Relaxed point defects in SiMgLi2Te4 (I-42m)

Each is one defect in a periodic cell, named by the atoms that it adds and removes. Nearby atoms may have rearranged, and its site needn't be the most stable one. Unless it was free, the lattice is the bulk crystal's, which may come from another functional.

One interstitial Li atom (Li33Mg16Si16Te64, charge +1), relaxed in r2SCAN+rVV10:
129
Lattice="12.3615 12.3615 0 -12.3615 12.3615 0 0 12.3615 12.4947" pbc="T T T"
Mg -3.09 3.105 0
Si -6.175 6.176 0
Si -0.006 6.176 -0.001
Si 6.095 6.178 -0.001
Mg -3.091 9.254 0
Mg 3.065 9.276 0.013
Mg 9.273 9.444 0.001
Si 0.012 12.334 0
Si 6.169 12.379 0.001
Mg 3.114 15.444 0.013
Li -3.093 18.545 0.001
Te -1.42 4.768 1.542
Te -4.771 7.593 1.542
Te 1.404 7.594 1.54
Te -7.608 10.937 1.548
Te -1.418 10.938 1.534
Te 4.761 10.943 1.53
Te -10.944 13.785 1.548
Te 1.405 13.782 1.529
Te 7.589 13.785 1.533
Te -1.409 17.098 1.513
Te 4.766 17.129 1.541
Te -4.787 19.99 1.513
Te -4.799 13.741 1.572
Te -7.623 17.125 1.559
Te 1.43 19.96 1.558
Te -1.392 23.346 1.574
Li -0.004 3.102 3.124
Li -3.092 6.187 3.123
Li 3.064 6.198 3.141
Li -6.176 9.27 3.124
Li -0.001 9.273 3.128
Li -3.084 12.345 3.134
Li -9.273 12.366 3.128
Li 3.087 12.368 3.124
Li 9.259 12.39 3.136
Li -6.188 15.45 3.138
Li 6.183 15.462 3.128
Li 3.111 18.536 3.141
Li 0.006 21.644 3.139
Li 6.162 9.31 3.164
Li 0.014 15.426 3.162
Li -3.097 18.548 3.186
Te -1.676 7.854 4.711
Te -4.506 10.681 4.711
Te 1.677 10.688 4.708
Te -7.856 14.032 4.711
Te -1.681 14.027 4.711
Te 4.511 14.035 4.707
Te -10.686 16.862 4.708
Te -4.516 16.861 4.711
Te 1.681 16.872 4.714
Te 7.864 16.871 4.711
Te -7.856 20.21 4.716
Te -1.66 20.219 4.71
Te 4.513 20.222 4.708
Te -4.493 23.056 4.711
Te 1.682 23.05 4.71
Te -1.667 26.403 4.712
Mg 0.003 6.182 6.236
Si -3.092 9.268 6.244
Si 3.09 9.276 6.247
Mg -6.182 12.36 6.246
Mg 0.003 12.361 6.247
Mg 6.177 12.361 6.246
Si -3.092 15.447 6.248
Si 3.089 15.44 6.246
Si 9.271 15.448 6.244
Mg 6.176 18.541 6.237
Si -3.091 21.628 6.247
Si 3.089 21.628 6.246
Mg 0 24.721 6.247
Si 3.089 27.809 6.246
Mg -6.185 18.542 6.258
Mg 0.003 18.539 6.256
Te -1.69 10.695 7.781
Te -4.515 14.041 7.781
Te 1.668 14.035 7.786
Te -7.86 16.86 7.785
Te -1.686 16.868 7.781
Te 4.497 16.872 7.777
Te -10.687 20.211 7.777
Te -4.506 20.215 7.783
Te 1.666 20.223 7.784
Te 7.839 20.222 7.781
Te -7.86 23.049 7.785
Te -1.678 23.041 7.781
Te 4.496 23.05 7.782
Te -4.501 26.39 7.781
Te 1.675 26.395 7.782
Te -1.668 29.223 7.781
Li 0.015 9.31 9.329
Li 6.163 15.426 9.329
Li 3.067 18.536 9.35
Li 9.274 18.549 9.304
Li -3.08 12.391 9.357
Li 3.09 12.367 9.368
Li -6.178 15.464 9.368
Li -0.004 15.462 9.364
Li -3.089 18.547 9.37
Li -9.247 18.56 9.351
Li -6.182 21.634 9.364
Li -0.007 21.632 9.368
Li 6.174 21.646 9.354
Li -3.099 24.706 9.357
Li 3.092 24.728 9.364
Li 0.005 27.812 9.353
Te 4.747 19.962 10.932
Te 1.427 23.299 10.945
Te 7.577 23.342 10.922
Te -1.383 26.103 10.919
Te 4.764 26.146 10.946
Te 1.442 29.484 10.932
Te -1.409 13.786 10.959
Te -4.76 17.128 10.952
Te 1.415 17.128 10.953
Te -7.586 19.955 10.953
Te -1.411 19.954 10.952
Te -10.943 23.301 10.964
Te -4.762 23.298 10.959
Te -7.589 26.142 10.962
Te -4.774 29.46 10.978
Te -1.396 32.351 10.979
Si 0.014 12.381 12.492
Mg 3.068 15.445 12.481
Mg -9.247 21.636 12.482
Si -6.193 24.695 12.492
Mg -3.092 27.637 12.492
Si 0.083 30.899 12.493

Li in place of one Mg atom (Li33Mg15Si16Te64, charge -1), relaxed in r2SCAN+rVV10:
128
Lattice="12.3615 12.3615 0 -12.3615 12.3615 0 0 12.3615 12.4947" pbc="T T T"
Si -0.001 6.178 -0.001
Si -6.182 12.353 0
Si 6.181 12.361 0
Mg -9.279 15.443 0.014
Mg 9.274 15.451 0.023
Si -6.181 18.537 -0.001
Si 0.001 18.537 0
Si 6.18 18.539 0
Mg -3.085 21.638 0.014
Mg 3.086 21.634 0.025
Si -0.004 24.719 0.016
Te -1.405 4.763 1.548
Te -4.763 7.604 1.526
Te 1.418 7.599 1.532
Te -1.417 10.945 1.525
Te 4.76 10.942 1.534
Te -7.607 10.961 1.55
Te -4.769 13.781 1.533
Te 1.415 13.779 1.523
Te 7.593 13.767 1.548
Te -7.6 17.128 1.543
Te -1.426 17.123 1.533
Te 4.754 17.121 1.528
Te -4.774 19.955 1.543
Te 1.393 19.962 1.548
Te -10.957 13.776 1.554
Te -1.425 23.313 1.557
Li -3.094 6.184 3.122
Li 3.082 6.183 3.132
Li -6.182 9.275 3.121
Li 0.002 9.276 3.117
Li 6.185 9.282 3.132
Li -3.089 12.366 3.115
Li 3.089 12.368 3.118
Li -6.184 15.45 3.129
Li 0.001 15.455 3.115
Li 6.184 15.463 3.126
Li -3.089 18.549 3.13
Li 3.089 18.55 3.121
Li 0.007 21.649 3.166
Li -3.086 24.746 3.171
Li 3.07 24.714 3.168
Li -0.017 27.804 3.171
Te -1.665 7.853 4.711
Te -4.501 10.692 4.709
Te 1.677 10.689 4.71
Te -7.852 14.05 4.716
Te -1.669 14.035 4.709
Te 4.513 14.03 4.712
Te -10.669 16.868 4.718
Te -4.499 16.861 4.706
Te 1.673 16.868 4.71
Te 7.844 16.887 4.709
Te -7.857 20.222 4.707
Te -1.689 20.211 4.72
Te 4.53 20.196 4.703
Te -4.504 23.032 4.723
Te 1.668 23.049 4.732
Te -1.666 26.388 4.737
Si -3.09 9.267 6.242
Mg 0 12.361 6.247
Si -3.091 15.448 6.25
Si 3.091 15.448 6.243
Si 9.283 15.438 6.209
Mg -6.183 18.541 6.247
Mg 6.182 18.542 6.248
Mg 0 18.569 6.247
Si 3.081 21.637 6.202
Li -0.001 24.72 6.245
Mg 6.153 24.723 6.243
Mg 0.001 30.876 6.248
Si -9.271 21.63 6.251
Si -3.082 21.635 6.291
Mg -6.151 24.724 6.25
Si 3.08 27.798 6.287
Te -1.679 10.688 7.783
Te -4.513 14.031 7.782
Te 1.669 14.036 7.784
Te -7.843 16.886 7.786
Te -1.676 16.867 7.784
Te 4.497 16.862 7.787
Te -10.695 20.219 7.785
Te -4.532 20.196 7.79
Te 1.689 20.214 7.772
Te 7.858 20.223 7.788
Te -1.671 23.049 7.76
Te 4.504 23.032 7.77
Te -7.86 23.054 7.784
Te -4.511 26.414 7.779
Te 1.666 26.387 7.758
Te -1.692 29.23 7.777
Li -0.009 21.65 9.325
Li -3.076 24.71 9.324
Li 3.087 24.745 9.321
Li 0.015 27.801 9.324
Li -3.09 12.367 9.374
Li 3.088 12.366 9.377
Li -6.183 15.463 9.369
Li -0.002 15.456 9.377
Li 6.181 15.451 9.364
Li -9.269 18.544 9.37
Li 3.086 18.55 9.361
Li 9.278 18.544 9.362
Li -3.09 18.551 9.371
Li -6.183 21.635 9.373
Li 6.175 21.644 9.361
Li 12.358 21.639 9.377
Te -1.395 19.963 10.944
Te 4.772 19.955 10.95
Te -4.758 23.32 10.946
Te 1.424 23.312 10.935
Te -1.409 26.135 10.938
Te 4.768 26.128 10.946
Te 1.405 29.483 10.945
Te -1.416 13.78 10.969
Te -4.754 17.122 10.968
Te 1.425 17.123 10.96
Te -7.601 19.963 10.969
Te -10.942 23.305 10.971
Te 7.602 23.303 10.961
Te -7.596 26.143 10.961
Te -4.762 29.489 10.951
Te -1.418 32.321 10.961
Mg -3.086 21.635 12.471
Mg 3.086 21.639 12.479
Si 0.003 24.719 12.476
Mg -3.084 27.803 12.481
Mg 3.089 27.812 12.472
